Relaxed structures: Fm-3m Au(110) on R-3m CdCN2(01-12)

3 cells of Au(110) on 2 of CdCN2(01-12), with [1-1-2] along [01-1-1]; the film is strained by +4.7% and −0.8% in the plane and −2.1% along its normal. The learned potential PET-MAD placed the film on the substrate, for up to three pairs of terminations. DFT then relaxed up to 6 Å on each side of the interface, with the rest of the substrate held and the rest of the film rigid, and the same atoms of each slab alone.

The interface (Au24C14Cd14N28), relaxed in r2SCAN+rVV10:
80
Lattice="0 5.2726 0 -7.0657 0 0 0 0 43.2" pbc="T T F"
N -5.296 1.879 6.828
N -1.763 1.879 6.828
C -5.296 0.704 7.14
C -1.764 0.704 7.14
Cd -7.062 3.27 7.227
Cd -3.53 3.27 7.227
N -5.297 4.783 7.477
N -1.764 4.783 7.477
N -3.534 3.132 9.579
N -0.001 3.132 9.579
Cd -5.3 4.621 9.916
Cd -1.767 4.621 9.916
C -3.533 1.978 9.987
C 0 1.978 9.987
N -7.065 0.822 10.394
N -3.532 0.822 10.394
N -5.299 4.309 12.277
N -1.766 4.309 12.277
Cd -3.533 0.538 12.752
Cd 0 0.538 12.752
C -5.299 3.175 12.752
C -1.766 3.175 12.752
N -5.299 2.04 13.228
N -1.766 2.04 13.228
N -3.533 0.22 15.098
N 0 0.22 15.098
Cd -5.299 1.722 15.574
Cd -1.766 1.722 15.574
C -3.533 4.358 15.574
C 0 4.358 15.574
N -3.533 3.224 16.049
N 0 3.224 16.049
N -5.299 1.403 17.919
N -1.766 1.403 17.919
C -5.299 0.269 18.395
C -1.766 0.269 18.395
Cd -3.533 2.905 18.395
Cd 0 2.905 18.395
N -5.299 4.407 18.871
N -1.766 4.407 18.871
N -3.523 2.606 20.737
N -0.009 2.596 20.743
C -3.521 1.464 21.192
C -0.008 1.467 21.229
Cd -5.307 4.117 21.177
Cd -1.758 4.107 21.224
N -3.525 0.325 21.647
N -0.004 0.339 21.713
N -5.29 3.829 23.485
N -1.79 3.782 23.599
C -5.256 2.683 23.931
C -1.791 2.621 23.998
Cd -3.553 5.272 23.998
Cd -7.042 0.035 24.094
N -1.777 1.45 24.364
N -5.235 1.557 24.422
Au -2.261 0.608 26.54
Au -4.679 2.317 26.611
Au -7 4.146 26.622
Au -2.304 3.245 27.803
Au -4.603 4.958 27.772
Au -7.02 1.502 27.888
Au -2.288 0.605 29.317
Au -4.627 2.327 29.338
Au -6.982 4.094 29.375
Au -6.99 1.451 30.714
Au -2.279 3.224 30.708
Au -4.625 4.982 30.698
Au -2.276 0.584 32.151
Au -4.631 2.342 32.151
Au -6.987 4.099 32.151
Au -6.987 1.462 33.514
Au -2.276 3.219 33.514
Au -4.631 4.977 33.514
Au -2.273 0.578 35.103
Au -4.629 2.336 35.103
Au -6.984 4.093 35.103
Au -6.982 1.455 36.287
Au -2.271 3.213 36.287
Au -4.627 4.97 36.287

The strained slab of Fm-3m Au(110) alone (Au24), relaxed in r2SCAN+rVV10:
24
Lattice="0 5.2726 0 -7.0657 0 0 0 0 23.04" pbc="T T F"
Au -2.272 0.595 6.677
Au -4.627 2.353 6.677
Au -6.982 4.11 6.677
Au -6.983 1.474 7.879
Au -2.273 3.232 7.879
Au -4.628 4.989 7.879
Au -2.275 0.596 9.448
Au -4.63 2.353 9.448
Au -6.985 4.111 9.448
Au -6.986 1.475 10.782
Au -2.275 3.232 10.782
Au -4.63 4.99 10.782
Au -2.275 0.596 12.252
Au -4.63 2.354 12.252
Au -6.986 4.111 12.252
Au -6.986 1.473 13.615
Au -2.275 3.231 13.615
Au -4.63 4.989 13.615
Au -2.272 0.59 15.205
Au -4.628 2.348 15.205
Au -6.983 4.105 15.205
Au -6.981 1.467 16.388
Au -2.27 3.225 16.388
Au -4.625 4.982 16.388
